Relaxed crystal structures

CdGaSnSb3 (Imm2), relaxed in r2SCAN+rVV10:
{"group": "Imm2", "cell": {"a": 4.479, "b": 4.513, "c": 19.27}, "sites": [["Cd", "2a", 0, 0, 0], ["Ga", "2a", 0, 0, 0.343], ["Sn", "2a", 0, 0, 0.6743], ["Sb", "2b", 0, 0.5, 0.2653], ["Sb", "2b", 0, 0.5, 0.5866], ["Sb", "2b", 0, 0.5, 0.9167]]}

ZnGaPbSb3 (Imm2), relaxed in r2SCAN+rVV10:
{"group": "Imm2", "cell": {"a": 4.457, "b": 4.471, "c": 18.796}, "sites": [["Zn", "2a", 0, 0, 0], ["Ga", "2a", 0, 0, 0.349], ["Pb", "2a", 0, 0, 0.6705], ["Sb", "2b", 0, 0.5, 0.2693], ["Sb", "2b", 0, 0.5, 0.5738], ["Sb", "2b", 0, 0.5, 0.9263]]}

InGaAlSb3 (Imm2), relaxed in r2SCAN+rVV10:
{"group": "Imm2", "cell": {"a": 4.417, "b": 4.424, "c": 18.834}, "sites": [["In", "2a", 0, 0, 0], ["Ga", "2a", 0, 0, 0.3305], ["Al", "2a", 0, 0, 0.6705], ["Sb", "2b", 0, 0.5, 0.2509], ["Sb", "2b", 0, 0.5, 0.5911], ["Sb", "2b", 0, 0.5, 0.9095]]}

ZnGaSnBi3 (Imm2), relaxed in r2SCAN+rVV10:
{"group": "Imm2", "cell": {"a": 4.557, "b": 4.587, "c": 19.137}, "sites": [["Zn", "2a", 0, 0, 0], ["Ga", "2a", 0, 0, 0.3463], ["Sn", "2a", 0, 0, 0.6693], ["Bi", "2b", 0, 0.5, 0.2649], ["Bi", "2b", 0, 0.5, 0.5757], ["Bi", "2b", 0, 0.5, 0.9259]]}

ZnGaPbBi3 (Imm2), relaxed in r2SCAN+rVV10:
{"group": "Imm2", "cell": {"a": 4.602, "b": 4.629, "c": 19.267}, "sites": [["Zn", "2a", 0, 0, 0], ["Ga", "2a", 0, 0, 0.3485], ["Pb", "2a", 0, 0, 0.6701], ["Bi", "2b", 0, 0.5, 0.2691], ["Bi", "2b", 0, 0.5, 0.573], ["Bi", "2b", 0, 0.5, 0.9271]]}
